Relaxed point defects in Al2GeO5 (P-1)

Each is one defect in a periodic cell, named by the atoms that it adds and removes. Nearby atoms may have rearranged, and its site needn't be the most stable one. Unless it was free, the lattice is the bulk crystal's, which may come from another functional.

One O vacancy (Al32Ge16O79), relaxed in r2SCAN:
127
Lattice="3.9541 7.4035 5.5368 -2.1827 -0.611 11.052 6.2037 -8.6425 16.5689" pbc="T T T"
Ge 1.25 0.288 3.905
Ge 2.783 4.9 4.484
O 1.182 -0.845 5.234
O 2.92 3.833 5.852
Al -0.281 -1.035 6.419
O 2.738 -2.262 6.864
O 1.754 1.684 6.903
O 3.206 6.071 7.393
Al 3.722 4.281 7.527
Al 1.382 -2.75 8.037
O 0.668 -0.909 8.024
Al 2.611 1.816 8.544
O 3.308 -0.014 8.56
O 2.285 3.748 8.617
O 4.931 4.357 9.05
Ge 0.158 -0.015 9.426
O 2.22 -2.608 9.678
O 1.247 1.346 9.717
Ge 3.878 -3.116 10.006
Ge 1.676 4.595 10.008
O 3.693 1.905 10.078
Al 4.307 0.129 10.158
O 2.56 6.076 10.371
O 0.086 -1.151 10.754
Al 5.704 4.773 10.774
O 2.809 -0.081 11.338
Al 2.247 1.699 11.334
O 4.037 -4.191 11.371
O 1.818 3.528 11.383
O 5.362 0.402 11.786
Al -1.38 -1.353 11.939
O 4.234 4.586 12.046
O 1.638 -2.567 12.386
O 0.68 1.362 12.419
Ge 2.747 -1.214 12.665
O 4.338 -1.942 12.904
O 2.12 5.767 12.928
Al 4.842 -3.724 13.031
Al 2.634 3.976 13.042
O 3.012 2.118 13.063
O -0.428 -1.212 13.55
O 5.654 2.731 13.489
Al 0.284 -3.047 13.563
O 3.411 -4.268 14.129
O 2.228 -0.324 14.072
Al 1.522 1.506 14.062
O 1.194 3.437 14.136
O 6.052 -3.65 14.588
Al 4.232 2.193 14.591
O 3.838 4.051 14.576
O 4.732 0.403 14.728
Ge 6.329 -0.32 14.948
O 1.13 -2.902 15.205
O 0.167 1.033 15.242
Ge 2.778 -3.438 15.517
O 4.837 -6.127 15.589
O 2.612 1.59 15.593
Al 3.168 -0.184 15.673
O 3.672 -1.947 15.865
O 1.471 5.774 15.885
Al 6.857 -3.215 16.292
O 6.249 -1.445 16.302
O 5.021 2.642 16.265
Al 4.619 4.47 16.301
O 2.989 -4.481 16.901
O 1.715 -0.387 16.874
Al 1.138 1.398 16.872
O 6.505 -7.635 17.27
O 4.283 0.099 17.278
Al 4.728 -1.653 17.402
Ge 5.181 1.579 17.642
O 3.142 4.278 17.569
O 5.391 -3.34 17.662
O 7.794 -2.86 17.944
O 6.835 1.046 17.954
Ge 1.64 -1.511 18.213
O 3.251 -2.237 18.438
O 4.138 -5.898 18.594
Al 3.749 -4.04 18.586
O 1.915 1.813 18.589
O 6.79 -5.361 19.018
O 4.56 2.44 19.019
Al 6.544 -3.552 19.1
O 8.379 -0.647 19.618
Al 7.658 1.205 19.616
O 2.331 -4.576 19.674
Al 5.326 -5.855 20.138
O 4.996 -3.971 20.084
Al 3.153 1.866 20.131
Ge 5.28 -0.758 20.217
O 5.855 -7.63 20.253
O 3.633 0.115 20.288
O 7.322 -3.237 20.714
O 6.325 0.717 20.767
O 3.737 -6.439 21.124
Al 9.343 -0.502 21.224
O 2.586 -2.252 21.398
O 6.138 -5.368 21.787
Al 5.736 -3.515 21.818
O 5.162 -1.764 21.766
O 3.935 2.354 21.798
Al 2.261 -6.625 22.397
O 7.893 -0.702 22.413
Al 7.259 1.061 22.365
O 5.413 -7.924 22.808
Al 3.731 -1.949 22.957
O 4.265 -3.743 23.096
Ge 4.091 1.259 23.146
Ge 6.298 -6.436 23.161
O 6.719 -3.189 23.444
O 5.749 0.763 23.492
Ge 7.816 -1.834 23.737
O 3.034 -6.206 24.117
O 5.674 -5.588 24.552
Al 5.361 -3.662 24.619
O 4.659 -1.833 24.608
O 7.309 -0.944 25.144
Al 6.597 0.894 25.121
Al 4.237 -6.13 25.648
O 4.766 -7.92 25.774
O 6.217 -3.521 26.268
O 5.246 0.416 26.303
Al 8.258 -0.818 26.754
O 5.033 -5.664 27.335
O 6.791 -1.011 27.938
Ge 5.23 -6.787 28.655
Ge 6.742 -2.131 29.276
